Relaxed structures from a DFT study of these cases:
- an O vacancy with 2 N in place of 2 O beside it near the interface of amorphous SiO2 on amorphous InGaZnO4 (model 2)
- an O vacancy near the interface of amorphous SiO2 on amorphous InGaZnO4 (model 2)

They can include metastable forms and reference structures, such as a clean host or a free molecule. Learned potentials proposed many of the starting structures, and made any amorphous part.

A periodic cell (Ga20In20N2O147Si35Zn20), relaxed in r2SCAN:
244
Lattice="11 0 0 0 11 0 0 0 26.7144" pbc="T T T"
O 6.952 1.442 0.128
In 8.356 5.749 0.052
In 10.984 9.072 0.093
Zn 9.005 1.188 0.217
O 3.528 9.086 0.179
O 7.232 3.936 0.51
Zn 10.71 3.54 0.616
O 6.701 6.894 0.757
O 6.798 9.482 0.913
Zn 5.874 0.16 0.965
O 9.728 10.589 0.995
Ga 2.534 10.566 1.111
Zn 2.647 7.598 1.253
O 9.749 7.876 1.353
Zn 2.332 2.604 1.726
O 3.943 6.28 1.703
O 4.217 0.094 1.804
O 9.508 2.435 1.769
O 1.446 9.219 1.828
O 0.983 4.117 2.028
O 9.044 5.36 2.074
O 1.606 0.898 2.152
In 8.486 9.271 2.292
Zn 10.542 0.777 2.443
Zn 10.696 6.572 2.358
In 7.872 3.466 2.583
In 5.702 6.705 2.607
O 3.519 3.374 2.959
O 1.475 6.872 2.959
In 2.83 5.288 3.214
O 6.575 2.045 3.373
O 7.447 7.682 3.468
Ga 4.537 10.319 3.48
O 8.92 10.876 3.546
O 6.727 5.103 3.648
Ga 1.626 8.629 3.654
O 3.53 8.804 3.742
In 0.051 3.661 3.827
Ga 8.464 6.018 3.823
O 6.335 10.229 3.779
Zn 4.788 2.445 4.038
Zn 1.897 0.869 4.25
O 0.15 1.683 4.254
Ga 7.337 0.708 4.428
O 9.118 4.097 4.398
O 4.418 6.311 4.431
O 10.048 6.747 4.421
O 3.824 0.679 4.503
O 0.898 10.058 4.619
O 1.53 4.685 5.1
Zn 6.83 8.716 5.13
Zn 10.073 0.161 5.161
Ga 5.699 5.187 5.338
Ga 3.707 7.76 5.496
O 4.533 3.699 5.606
O 1.785 7.827 5.559
O 8.594 1.384 5.658
O 5.009 9.054 6.042
In 0.232 6.373 6.107
O 6.622 6.778 6.124
O 8.256 9.632 6.083
O 6.122 1.035 6.245
Ga 2.752 3.695 6.199
O 2.378 1.868 6.34
In 8.981 3.284 6.414
O 6.998 4.264 6.42
In 4.242 0.16 6.549
Ga 1.083 9.536 6.465
O 10.977 0.028 6.937
O 9.489 5.345 7.126
O 3.963 6.674 7.052
Zn 7.797 0.449 7.281
Zn 6.092 2.746 7.29
Ga 7.688 5.84 7.324
O 2.662 9.958 7.284
Ga 0.89 1.531 7.441
O 10.853 3.047 7.388
O 10.825 8.365 7.39
Zn 5.539 7.756 7.534
Ga 9.028 8.89 7.53
O 2.802 4.223 7.952
O 0.969 6.095 8.137
O 7.987 2.319 8.155
Ga 2.898 6.085 8.424
O 8.157 7.481 8.357
O 4.474 0.527 8.64
Zn 10.874 4.553 8.604
O 8.385 10.195 8.751
Zn 3.29 2.662 8.987
O 5.328 3.105 9.03
O 1.678 1.523 9.118
O 7.127 5.308 9.068
Ga 0.59 7.862 9.163
O 5.38 8.54 9.224
In 3.559 9.64 9.19
O 2.454 7.787 9.351
Ga 8.548 2.7 9.845
Ga 8.666 6.206 9.814
Ga 5.611 4.689 9.946
O 4.083 5.785 9.943
O 0.447 9.609 10.009
Zn 9.82 10.649 10.04
O 9.959 1.567 10.16
O 9.447 4.403 10.153
O 10.271 7.114 10.198
In 7.149 9.019 10.155
In 5.243 1.305 10.44
Ga 0.688 2.008 10.568
O 3.716 2.645 10.959
O 1.071 3.787 10.984
O 7.303 2.12 11.132
O 3.498 10.517 11.108
O 7.829 7.185 11.159
O 6.083 10.545 11.226
Ga 3.819 6.88 11.43
O 8.741 9.774 11.514
In 1.55 10.078 11.695
O 5.963 4.806 11.765
Ga 2.73 3.817 11.875
Zn 10.547 4.633 11.911
O 0.892 1.056 12.118
In 9.661 7.969 12.212
O 2.647 8.146 12.151
O 5.215 7.642 12.444
In 7.485 0.287 12.514
O 3.057 5.552 12.53
Zn 6.872 3.366 12.672
O 10.73 6.271 12.794
In 6.861 6.394 12.833
In 4.325 9.568 12.854
Zn 1.414 6.991 13.155
O 0.3 9.001 13.252
O 6.034 1.919 13.53
O 2.488 3.316 13.62
O 10.281 3.427 13.624
O 8.025 4.704 13.603
O 2.419 10.364 13.779
O 8.833 0.71 13.906
O 8.277 7.541 13.854
In 0.838 2.03 13.95
O 5.765 10.492 14.021
Si 1.067 9.818 14.452
Si 9.158 4.081 14.623
In 3.221 4.973 14.608
Si 5.597 0.945 14.748
O 0.096 0.065 14.879
O 1.907 6.526 15.128
Si 9.463 10.944 15.148
O 4.076 1.142 15.265
O 9.065 9.421 15.341
Si 8.141 8.085 15.399
O 3.833 8.295 15.396
O 8.307 3.023 15.503
O 9.897 5.01 15.747
Si 5.179 7.453 15.743
O 1.593 2.171 15.823
N 6.536 8.239 15.755
O 1.292 8.959 15.794
N 4.79 5.834 15.878
O 6.566 1.139 16.043
Si 2.38 7.798 16.023
Si 3.126 2.053 16.19
O 3.872 3.549 16.2
O 9.16 0.741 16.513
Si 7.959 1.819 16.515
O 8.849 7.195 16.547
Si 4.704 4.654 17.116
Si 9.478 5.835 17.09
O 2.643 7.62 17.592
O 3.172 1.598 17.729
O 6.069 4.1 17.712
O 7.902 2.36 18.03
O 8.46 4.983 18.009
O 10.671 6.237 18.115
O 0.724 0.661 18.44
O 3.778 4.99 18.391
Si 7.459 3.831 18.507
Si 1.991 1.645 18.816
O 1.411 3.118 19.163
Si 2.622 7.963 19.18
O 9.822 9.705 19.302
O 3.033 9.489 19.489
Si 10.835 10.955 19.6
Si 10.919 6.559 19.693
O 1.181 7.561 19.758
Si 3.888 5.462 19.947
O 3.704 7.057 19.937
O 2.788 1.079 20.114
O 7.367 3.814 20.115
O 9.938 1.078 20.369
O 0.214 5.138 20.438
O 9.739 7.38 20.473
Si 1.328 3.959 20.553
O 5.327 5.258 20.577
Si 2.528 10.565 20.604
Si 9.285 8.93 20.668
O 0.936 10.386 20.663
O 2.764 4.676 20.795
O 7.696 8.994 21.039
Si 6.499 4.462 21.321
O 1.045 2.898 21.747
Si 9.41 0.567 21.822
O 7.788 0.521 21.932
O 9.813 9.946 21.887
O 3.163 10.403 22.05
O 5.817 3.318 22.231
O 7.354 5.49 22.2
O 5.648 9.9 22.344
Si 7.243 10.001 22.267
O 10.081 1.537 22.922
Si 4.397 10.631 23.046
Si 0.502 2.303 23.146
O 4.824 1.158 23.318
O 9.617 5.001 23.381
O 8.809 7.411 23.374
Si 8.25 5.882 23.489
Si 5.268 2.676 23.588
O 7.822 9.726 23.767
O 1.408 1.259 24.021
O 3.922 3.411 24.175
O 0.498 3.525 24.189
O 0.921 6.057 24.289
Si 8.866 8.657 24.412
O 3.944 9.989 24.447
Si 10.775 4.922 24.482
O 6.425 2.824 24.727
O 3.186 7.421 24.813
O 7.523 5.617 24.878
O 10.298 9.175 24.866
Si 2.037 6.43 25.402
Si 4.005 8.698 25.406
O 5.577 8.312 25.479
Si 1.2 1.31 25.647
Si 3.444 3.572 25.711
O 8.164 8.137 25.814
O 2.749 5.016 25.913
O 10.216 4.921 26.028
O 10.772 1.871 26.171
O 2.357 2.42 26.255
O 1.534 10.854 26.264
Si 6.343 2.905 26.351
O 1.285 7.188 26.614
Si 6.738 8.241 26.569
O 4.745 3.209 26.654

A periodic cell (Ga20In20N2O147Si35Zn20), relaxed in r2SCAN:
244
Lattice="11 0 0 0 11 0 0 0 26.7144" pbc="T T T"
In 8.346 5.743 0.044
O 6.946 1.436 0.12
In 10.975 9.067 0.087
Zn 8.997 1.184 0.212
O 3.519 9.078 0.174
O 7.225 3.929 0.503
Zn 10.703 3.535 0.609
O 6.691 6.886 0.751
O 6.788 9.474 0.905
Zn 5.866 0.153 0.955
O 9.719 10.584 0.989
Ga 2.526 10.558 1.104
Zn 2.635 7.59 1.247
O 9.74 7.873 1.348
Zn 2.327 2.597 1.719
O 3.933 6.273 1.696
O 4.209 0.089 1.794
O 9.502 2.431 1.764
O 1.437 9.212 1.822
O 0.978 4.112 2.019
O 1.598 0.892 2.144
O 9.036 5.355 2.066
In 8.476 9.267 2.287
Zn 10.534 0.771 2.438
Zn 10.687 6.569 2.351
In 7.864 3.461 2.575
In 5.691 6.699 2.6
O 3.512 3.369 2.952
O 1.466 6.867 2.954
In 2.82 5.282 3.206
O 6.567 2.039 3.365
O 7.438 7.676 3.461
Ga 4.53 10.314 3.47
O 8.912 10.87 3.542
O 6.718 5.097 3.639
Ga 1.618 8.624 3.648
O 3.522 8.8 3.737
In 0.041 3.655 3.815
Ga 8.455 6.013 3.815
O 6.327 10.223 3.771
Zn 4.781 2.439 4.03
Zn 1.89 0.864 4.24
O 0.144 1.679 4.247
Ga 7.327 0.703 4.424
O 9.11 4.092 4.391
O 4.408 6.306 4.423
O 10.038 6.744 4.413
O 3.816 0.674 4.494
O 0.889 10.053 4.612
O 1.52 4.68 5.09
Zn 6.821 8.71 5.122
Zn 10.067 0.158 5.155
Ga 5.691 5.182 5.328
Ga 3.7 7.755 5.49
O 4.525 3.694 5.598
O 1.777 7.823 5.553
O 8.588 1.379 5.652
O 5.003 9.048 6.039
In 0.223 6.369 6.097
O 6.613 6.771 6.114
O 8.241 9.63 6.08
O 6.115 1.033 6.227
Ga 2.744 3.691 6.189
O 2.375 1.865 6.334
In 8.974 3.278 6.407
O 6.991 4.257 6.41
In 4.237 0.155 6.538
Ga 1.074 9.533 6.458
O 10.972 0.026 6.932
O 3.958 6.672 7.046
O 9.48 5.338 7.117
Zn 7.786 0.443 7.274
Zn 6.081 2.74 7.277
Ga 7.679 5.831 7.313
O 2.653 9.96 7.276
Ga 0.888 1.528 7.434
O 10.845 3.041 7.385
O 10.812 8.364 7.38
Zn 5.536 7.75 7.53
Ga 9.015 8.885 7.524
O 2.788 4.229 7.939
O 7.975 2.313 8.147
O 0.956 6.093 8.127
O 8.144 7.472 8.345
Ga 2.886 6.088 8.415
O 4.504 0.489 8.626
Zn 10.863 4.551 8.595
O 8.372 10.188 8.747
Zn 3.273 2.689 8.994
O 5.308 3.097 9.015
O 1.682 1.524 9.11
O 7.116 5.298 9.057
Ga 0.577 7.86 9.151
O 5.371 8.514 9.23
In 3.557 9.627 9.176
O 2.44 7.788 9.332
Ga 8.536 2.693 9.838
Ga 8.653 6.199 9.803
Ga 5.598 4.68 9.935
O 4.069 5.777 9.936
O 0.433 9.602 10.008
Zn 9.809 10.646 10.035
O 9.436 4.397 10.146
O 9.952 1.564 10.15
O 10.258 7.109 10.182
In 7.139 9.014 10.153
In 5.223 1.29 10.429
Ga 0.681 2.004 10.558
O 3.716 2.651 10.957
O 1.066 3.784 10.972
O 7.286 2.109 11.119
O 3.492 10.526 11.087
O 7.823 7.181 11.15
O 6.067 10.531 11.237
Ga 3.826 6.87 11.428
O 8.731 9.772 11.51
In 1.549 10.075 11.683
O 5.956 4.806 11.752
Ga 2.72 3.818 11.872
Zn 10.54 4.631 11.899
O 0.886 1.052 12.106
O 2.656 8.147 12.13
In 9.662 7.966 12.196
O 5.217 7.637 12.443
In 7.478 0.286 12.511
O 3.055 5.55 12.529
Zn 6.854 3.361 12.66
O 10.739 6.271 12.774
In 6.861 6.391 12.828
In 4.335 9.574 12.828
Zn 1.418 6.998 13.144
O 0.305 8.992 13.242
O 6.026 1.913 13.527
O 2.472 3.315 13.614
O 10.274 3.432 13.616
O 8.016 4.7 13.586
O 8.291 7.529 13.841
O 2.421 10.359 13.764
O 8.84 0.73 13.884
In 0.824 2.027 13.938
O 5.763 10.486 14.025
Si 1.069 9.816 14.44
Si 9.147 4.081 14.612
In 3.204 4.968 14.608
Si 5.592 0.941 14.748
O 0.093 0.06 14.859
O 1.899 6.532 15.118
Si 9.46 10.953 15.126
O 4.071 1.137 15.265
O 9.041 9.436 15.311
Si 8.147 8.082 15.38
O 3.832 8.291 15.412
O 8.291 3.025 15.488
O 9.879 5.011 15.739
Si 5.173 7.435 15.741
N 6.54 8.201 15.734
O 1.578 2.154 15.812
O 1.292 8.965 15.788
N 4.774 5.82 15.882
O 6.563 1.136 16.042
Si 2.373 7.798 16.023
Si 3.109 2.041 16.185
O 3.844 3.541 16.198
O 9.163 0.75 16.494
Si 7.957 1.823 16.505
O 8.879 7.221 16.535
Si 4.681 4.64 17.116
Si 9.464 5.841 17.08
O 2.614 7.609 17.594
O 3.154 1.584 17.723
O 6.04 4.069 17.712
O 7.912 2.372 18.019
O 8.411 5.009 17.98
O 10.653 6.212 18.12
O 0.708 0.65 18.439
O 3.758 4.98 18.392
Si 7.443 3.835 18.493
Si 1.975 1.633 18.813
O 1.397 3.107 19.16
Si 2.602 7.951 19.181
O 9.809 9.692 19.302
O 3.015 9.476 19.491
Si 10.819 10.944 19.601
Si 10.901 6.543 19.696
O 1.162 7.547 19.763
Si 3.87 5.45 19.947
O 3.686 7.045 19.936
O 2.775 1.067 20.109
O 7.362 3.821 20.102
O 9.92 1.066 20.367
O 0.197 5.123 20.442
O 9.72 7.366 20.471
Si 1.312 3.946 20.552
O 5.311 5.247 20.575
Si 2.513 10.556 20.604
Si 9.269 8.917 20.666
O 0.92 10.379 20.666
O 2.748 4.664 20.796
O 7.68 8.983 21.035
Si 6.491 4.457 21.314
O 1.03 2.881 21.742
Si 9.395 0.554 21.821
O 7.773 0.509 21.93
O 9.797 9.933 21.886
O 3.148 10.398 22.051
O 5.817 3.306 22.222
O 7.342 5.487 22.193
O 5.633 9.889 22.338
Si 7.227 9.989 22.264
O 10.066 1.524 22.921
Si 4.385 10.624 23.042
Si 0.487 2.29 23.142
O 4.817 1.149 23.312
O 9.606 4.992 23.373
O 8.802 7.403 23.369
Si 8.239 5.875 23.482
Si 5.263 2.668 23.579
O 7.805 9.714 23.763
O 1.396 1.248 24.015
O 3.917 3.404 24.166
O 0.486 3.515 24.181
O 0.911 6.048 24.281
Si 8.855 8.649 24.407
O 3.935 9.984 24.445
Si 10.764 4.913 24.474
O 6.42 2.817 24.719
O 3.175 7.414 24.806
O 7.512 5.609 24.871
O 10.285 9.172 24.861
Si 2.026 6.421 25.395
Si 3.995 8.69 25.401
O 5.566 8.302 25.473
Si 1.192 1.302 25.642
Si 3.437 3.565 25.701
O 8.154 8.126 25.809
O 2.741 5.008 25.904
O 10.205 4.914 26.02
O 10.765 1.864 26.167
O 2.35 2.412 26.245
Si 6.336 2.899 26.342
O 1.524 10.845 26.258
O 4.738 3.202 26.645
O 1.274 7.179 26.608
Si 6.728 8.233 26.563

A periodic cell (Ga20In20N2O147Si35Zn20, charge +1, net moment 1 μB), relaxed in r2SCAN:
244
Lattice="11 0 0 0 11 0 0 0 26.7144" pbc="T T T"
In 8.37 5.745 0.044
O 6.962 1.44 0.119
In 10.991 9.057 0.071
Zn 9.015 1.176 0.198
O 3.537 9.078 0.163
O 7.239 3.933 0.507
Zn 10.724 3.526 0.594
O 6.719 6.89 0.746
Zn 5.878 0.152 0.938
O 6.8 9.473 0.907
O 9.733 10.573 0.978
Ga 2.54 10.551 1.082
Zn 2.661 7.589 1.242
O 9.757 7.855 1.334
Zn 2.348 2.589 1.704
O 3.952 6.27 1.7
O 4.221 0.085 1.786
O 9.531 2.422 1.766
O 1.463 9.204 1.821
O 0.999 4.106 2.01
O 1.605 0.884 2.126
O 9.06 5.343 2.071
Zn 10.711 6.557 2.337
In 8.495 9.251 2.274
Zn 10.545 0.754 2.427
In 7.884 3.449 2.567
In 5.717 6.687 2.592
O 3.513 3.346 2.971
O 1.482 6.854 2.964
In 2.839 5.269 3.2
O 6.586 2.026 3.356
O 7.456 7.663 3.463
Ga 4.544 10.305 3.455
O 8.934 10.85 3.539
O 6.741 5.084 3.638
Ga 1.642 8.61 3.645
In 0.059 3.63 3.793
Ga 8.478 6 3.813
O 3.544 8.79 3.756
O 6.335 10.205 3.78
Zn 4.8 2.418 4.027
Zn 1.908 0.825 4.185
O 0.181 1.663 4.265
Ga 7.349 0.685 4.405
O 9.137 4.072 4.396
O 4.429 6.288 4.43
O 10.054 6.734 4.422
O 3.819 0.655 4.49
O 0.903 10.031 4.615
O 1.536 4.651 5.1
Zn 6.824 8.69 5.116
Zn 10.096 0.148 5.154
Ga 5.718 5.163 5.319
Ga 3.725 7.734 5.498
O 8.604 1.346 5.65
O 4.554 3.676 5.608
O 1.801 7.808 5.569
In 0.254 6.339 6.079
O 6.634 6.744 6.13
O 5.025 9.018 6.08
O 8.237 9.604 6.088
O 6.12 1.022 6.199
Ga 2.773 3.672 6.188
O 2.455 1.845 6.41
In 9.002 3.241 6.399
O 7.017 4.226 6.404
In 4.25 0.133 6.534
Ga 1.093 9.51 6.458
O 10.997 0.005 6.947
O 9.497 5.304 7.139
O 3.977 6.66 7.066
Zn 6.085 2.715 7.247
Zn 7.768 0.408 7.253
Ga 7.691 5.784 7.316
O 2.659 9.955 7.298
Ga 0.934 1.494 7.445
O 10.864 2.991 7.411
O 10.82 8.343 7.385
Ga 9.019 8.844 7.51
Zn 5.564 7.715 7.555
O 2.796 4.229 7.941
O 7.99 2.281 8.14
O 0.969 6.076 8.121
Ga 2.905 6.067 8.423
O 8.154 7.44 8.367
O 4.701 0.28 8.617
Zn 10.881 4.529 8.57
O 8.373 10.155 8.741
Zn 3.262 2.729 9.024
O 5.298 3.017 8.994
O 1.72 1.502 9.141
O 7.128 5.244 9.071
Ga 0.593 7.819 9.132
In 3.6 9.533 9.153
O 2.454 7.739 9.35
O 5.382 8.359 9.33
Ga 8.557 2.663 9.818
Ga 8.677 6.152 9.794
Ga 5.608 4.595 9.923
Zn 9.865 10.61 9.943
O 4.086 5.709 9.966
O 0.469 9.559 10.008
In 7.168 8.97 10.138
O 9.959 1.524 10.188
O 9.456 4.359 10.163
O 10.287 7.062 10.187
In 5.19 1.173 10.424
Ga 0.69 1.982 10.569
O 3.762 2.624 10.973
O 1.09 3.756 10.999
O 7.3 2.044 11.1
O 3.538 10.518 11.053
O 7.86 7.133 11.162
Ga 3.89 6.822 11.448
O 6.087 10.431 11.356
O 8.792 9.736 11.46
In 1.597 10.07 11.661
O 5.963 4.699 11.755
Ga 2.75 3.789 11.873
Zn 10.565 4.618 11.902
O 0.914 1.032 12.12
O 2.735 8.137 12.114
In 9.705 7.942 12.159
In 7.632 0.292 12.408
O 3.047 5.531 12.539
O 5.231 7.51 12.617
Zn 6.8 3.24 12.68
In 6.914 6.274 12.79
O 10.755 6.256 12.803
In 4.409 9.546 12.777
Zn 1.46 6.979 13.104
O 0.346 8.975 13.219
O 6.122 1.667 13.508
O 2.549 3.276 13.617
O 10.299 3.393 13.635
O 7.989 4.598 13.622
O 2.468 10.345 13.743
O 8.249 7.544 13.841
In 0.884 2.011 13.948
O 8.836 0.579 13.954
O 5.734 10.261 14.23
Si 1.119 9.799 14.413
Si 9.161 4.019 14.631
In 3.249 4.949 14.598
Si 5.653 0.792 14.802
O 0.147 0.036 14.873
O 1.964 6.502 15.122
Si 9.532 10.879 15.188
O 4.147 1.147 15.281
O 3.838 8.317 15.348
Si 8.186 8.073 15.365
O 9.177 9.332 15.432
O 8.361 2.945 15.538
O 9.861 5.022 15.723
Si 5.153 7.472 15.654
O 1.653 2.174 15.813
N 6.536 8.347 15.805
O 1.306 8.934 15.761
N 4.918 5.859 15.861
Si 2.395 7.789 16.011
O 6.63 1.035 16.075
Si 3.186 2.066 16.186
O 3.932 3.582 16.169
O 9.222 0.674 16.55
O 8.546 7.044 16.545
Si 8.007 1.74 16.551
Si 4.78 4.666 17.107
Si 9.42 5.789 17.09
O 2.717 7.636 17.564
O 3.228 1.646 17.732
O 6.137 4.082 17.684
O 10.604 6.357 18.036
O 7.905 2.276 18.062
O 8.547 4.863 18.065
O 0.765 0.674 18.413
O 3.843 5.032 18.356
Si 7.486 3.754 18.538
Si 2.023 1.663 18.803
O 1.431 3.133 19.131
Si 2.656 7.987 19.158
O 9.841 9.73 19.269
O 3.064 9.512 19.462
Si 10.917 6.603 19.63
Si 10.863 10.973 19.573
O 1.196 7.583 19.677
Si 3.914 5.484 19.928
O 3.727 7.079 19.923
O 2.81 1.096 20.105
O 7.354 3.757 20.134
O 9.969 1.1 20.338
O 0.219 5.165 20.329
O 9.758 7.412 20.443
Si 1.331 3.988 20.512
O 5.35 5.261 20.556
Si 9.302 8.961 20.642
O 0.961 10.391 20.631
Si 2.552 10.579 20.588
O 2.768 4.707 20.746
O 7.714 9.021 21.009
Si 6.497 4.45 21.329
O 1.043 2.951 21.724
Si 9.429 0.593 21.792
O 7.807 0.542 21.901
O 9.836 9.973 21.855
O 3.18 10.405 22.033
O 5.79 3.323 22.232
O 7.366 5.475 22.191
Si 7.261 10.023 22.244
O 5.667 9.916 22.322
O 10.097 1.564 22.89
Si 4.412 10.629 23.035
Si 0.517 2.327 23.123
O 4.829 1.154 23.325
O 9.631 5.01 23.369
O 8.801 7.417 23.351
Si 8.259 5.883 23.48
Si 5.261 2.675 23.593
O 7.846 9.745 23.74
O 1.418 1.272 23.993
O 3.915 3.407 24.176
O 0.513 3.534 24.182
O 0.929 6.063 24.282
Si 8.873 8.661 24.391
O 3.954 9.972 24.426
Si 10.784 4.928 24.474
O 6.425 2.831 24.723
O 3.198 7.406 24.805
O 10.311 9.165 24.843
O 7.537 5.618 24.871
Si 2.045 6.424 25.397
Si 4.015 8.686 25.39
O 5.587 8.302 25.467
Si 1.204 1.303 25.622
Si 3.444 3.568 25.712
O 8.171 8.151 25.797
O 2.747 5.01 25.918
O 10.226 4.918 26.021
O 10.774 1.86 26.149
O 2.358 2.41 26.248
O 1.537 10.845 26.237
Si 6.347 2.904 26.346
O 1.294 7.184 26.611
Si 6.748 8.237 26.555
O 4.747 3.203 26.654

A periodic cell (Ga20In20N2O147Si35Zn20, charge +1, net moment 1 μB), relaxed in r2SCAN:
244
Lattice="11 0 0 0 11 0 0 0 26.7144" pbc="T T T"
In 8.356 5.714 0.024
O 6.946 1.421 0.09
In 10.995 9.047 0.088
Zn 9.008 1.158 0.185
O 3.538 9.095 0.157
O 7.229 3.913 0.502
Zn 10.708 3.509 0.594
O 6.721 6.87 0.759
Zn 5.866 0.13 0.915
O 6.802 9.456 0.917
O 9.731 10.565 0.985
Ga 2.535 10.565 1.088
Zn 2.673 7.602 1.249
O 9.77 7.849 1.363
Zn 2.318 2.602 1.711
O 3.954 6.281 1.727
O 4.223 0.078 1.794
O 9.507 2.404 1.754
O 1.466 9.21 1.826
O 0.961 4.112 2.024
O 1.601 0.888 2.147
O 9.029 5.331 2.074
Zn 10.708 6.513 2.335
In 8.495 9.231 2.282
Zn 10.536 0.752 2.426
In 7.871 3.44 2.566
In 5.722 6.673 2.615
O 3.487 3.357 2.978
O 1.475 6.852 2.961
In 2.833 5.282 3.226
O 6.57 2.022 3.367
O 7.448 7.651 3.494
Ga 4.527 10.299 3.463
O 8.908 10.835 3.542
Ga 1.608 8.606 3.648
O 6.728 5.074 3.683
In 0.044 3.625 3.816
Ga 8.469 5.984 3.828
O 3.507 8.796 3.783
O 6.313 10.192 3.815
Zn 4.783 2.425 4.022
Zn 1.883 0.824 4.221
O 0.139 1.648 4.263
Ga 7.335 0.674 4.397
O 9.112 4.051 4.406
O 10.054 6.692 4.429
O 3.81 0.658 4.492
O 4.423 6.293 4.463
O 0.864 10.017 4.629
O 1.512 4.641 5.122
Zn 6.807 8.675 5.147
Zn 10.063 0.122 5.153
Ga 5.701 5.158 5.369
Ga 3.682 7.738 5.51
O 4.528 3.664 5.608
O 1.75 7.784 5.575
O 8.57 1.328 5.657
In 0.218 6.32 6.12
O 4.997 9.015 6.086
O 8.243 9.547 6.12
Ga 2.745 3.626 6.177
O 6.61 6.734 6.223
O 6.098 0.996 6.278
O 2.363 1.802 6.354
In 8.96 3.24 6.404
In 4.221 0.115 6.524
O 6.98 4.22 6.48
Ga 1.022 9.467 6.471
O 10.933 10.967 6.961
O 3.92 6.668 7.083
O 9.472 5.312 7.178
Zn 7.772 0.367 7.259
Zn 6.09 2.681 7.333
O 2.624 9.889 7.261
Ga 0.857 1.48 7.428
O 10.816 2.995 7.415
Ga 7.661 5.77 7.422
O 10.789 8.284 7.443
Zn 5.502 7.73 7.582
Ga 8.977 8.792 7.575
O 2.801 4.113 7.947
O 8.002 2.253 8.15
O 0.986 6.047 8.183
Ga 2.916 5.949 8.419
O 8.115 7.424 8.501
O 4.404 0.509 8.632
Zn 10.855 4.509 8.62
O 8.312 10.127 8.771
Zn 3.29 2.518 8.948
O 1.608 1.456 9.124
O 5.367 2.995 9.106
In 3.471 9.603 9.14
O 7.137 5.214 9.18
Ga 0.589 7.741 9.22
O 5.324 8.534 9.285
O 2.506 7.647 9.514
Ga 8.557 2.671 9.817
O 4.12 5.677 9.905
Ga 8.651 6.137 9.946
O 0.531 9.556 9.915
Zn 9.878 10.537 9.864
Ga 5.611 4.577 10.041
O 9.454 4.34 10.2
In 7.12 8.878 10.232
O 9.883 1.453 10.251
O 10.268 7.053 10.308
In 5.171 1.199 10.48
Ga 0.626 1.979 10.56
O 3.659 2.583 10.943
O 1.013 3.76 10.953
O 3.443 10.579 11.014
O 7.324 2.091 11.136
Ga 3.682 6.944 11.226
O 7.799 7.054 11.344
O 8.808 9.67 11.433
O 6.079 10.48 11.438
In 1.487 10.077 11.676
Ga 2.696 3.836 11.781
O 5.868 4.685 11.9
Zn 10.553 4.625 11.962
O 0.842 1.04 12.118
O 2.613 8.217 12.146
In 7.81 0.351 12.266
O 5.162 7.619 12.319
O 2.918 5.615 12.357
In 9.567 7.886 12.383
In 4.314 9.549 12.604
Zn 6.856 3.269 12.734
O 10.701 6.231 12.941
In 6.691 6.285 13.051
Zn 1.414 6.993 13.159
O 0.293 8.984 13.259
O 6.132 1.627 13.456
O 10.274 3.312 13.592
O 2.549 3.368 13.555
O 8.005 4.571 13.7
O 2.414 10.425 13.722
In 0.935 2.028 13.93
O 8.047 7.581 14.025
O 8.543 0.115 14.09
In 3.439 5.039 14.391
Si 1.097 9.826 14.431
O 5.44 10.3 14.397
Si 9.187 3.931 14.656
Si 5.595 0.958 14.797
O 0.068 0.034 14.87
O 2.219 6.612 15.059
O 4.086 1.295 15.208
Si 9.498 10.646 15.264
N 5.292 5.576 15.366
O 4.014 8.473 15.425
O 8.437 2.756 15.494
Si 5.473 9.068 15.485
Si 8.186 8.023 15.617
O 9.451 9.066 15.571
O 1.611 2.251 15.806
O 9.947 4.838 15.781
O 1.437 8.981 15.755
Si 2.578 7.876 16.001
O 6.535 1.069 16.091
Si 3.144 2.183 16.181
O 3.914 3.651 16.184
N 6.764 8.63 16.242
O 9.104 0.452 16.599
Si 8.003 1.623 16.559
O 8.578 6.817 16.599
Si 4.974 4.704 16.91
Si 9.51 5.639 17.139
O 6.262 4.019 17.556
O 2.8 7.694 17.558
O 3.208 1.649 17.688
O 7.915 2.159 18.066
O 8.699 4.683 18.148
O 4.147 5.335 18.132
O 10.686 6.261 18.065
O 0.78 0.615 18.368
Si 7.534 3.653 18.526
Si 2.005 1.641 18.765
O 1.361 3.089 19.089
Si 2.702 8.027 19.143
O 9.871 9.685 19.269
O 3.128 9.548 19.453
Si 10.889 10.93 19.547
Si 10.997 6.604 19.637
O 1.221 7.653 19.624
Si 4.06 5.549 19.761
O 3.726 7.102 19.95
O 2.814 1.115 20.07
O 7.312 3.646 20.114
O 10.001 1.07 20.299
Si 1.449 3.982 20.449
O 2.95 4.602 20.45
O 0.387 5.209 20.384
O 5.466 5.333 20.459
O 9.82 7.384 20.461
O 0.999 10.385 20.613
Si 2.587 10.6 20.574
Si 9.347 8.932 20.654
O 7.761 9.006 21.032
Si 6.513 4.444 21.285
O 1.212 2.997 21.726
Si 9.495 0.584 21.772
O 7.876 0.54 21.92
O 9.889 9.961 21.855
O 3.216 10.438 22.02
O 5.726 3.392 22.217
O 7.426 5.43 22.151
O 5.712 9.947 22.318
Si 7.31 10.025 22.253
O 10.198 1.588 22.82
Si 4.447 10.648 23.024
Si 0.611 2.352 23.091
O 4.843 1.179 23.31
O 9.655 4.991 23.369
O 8.811 7.395 23.354
Si 8.278 5.855 23.46
Si 5.242 2.708 23.578
O 7.873 9.73 23.754
O 1.469 1.286 23.996
O 3.891 3.413 24.181
O 0.558 3.541 24.172
O 0.933 6.072 24.296
Si 8.884 8.632 24.401
O 3.991 9.981 24.415
Si 10.804 4.92 24.475
O 6.412 2.854 24.706
O 7.538 5.591 24.845
O 3.195 7.423 24.805
O 10.321 9.132 24.861
Si 2.051 6.436 25.405
Si 4.023 8.698 25.386
O 5.588 8.29 25.48
Si 1.206 1.314 25.616
Si 3.435 3.575 25.72
O 8.174 8.117 25.805
O 2.759 5.027 25.932
O 10.23 4.904 26.019
O 10.764 1.856 26.129
O 1.539 10.86 26.244
O 2.339 2.431 26.268
Si 6.336 2.892 26.33
O 1.304 7.189 26.625
Si 6.751 8.217 26.566
O 4.74 3.193 26.653
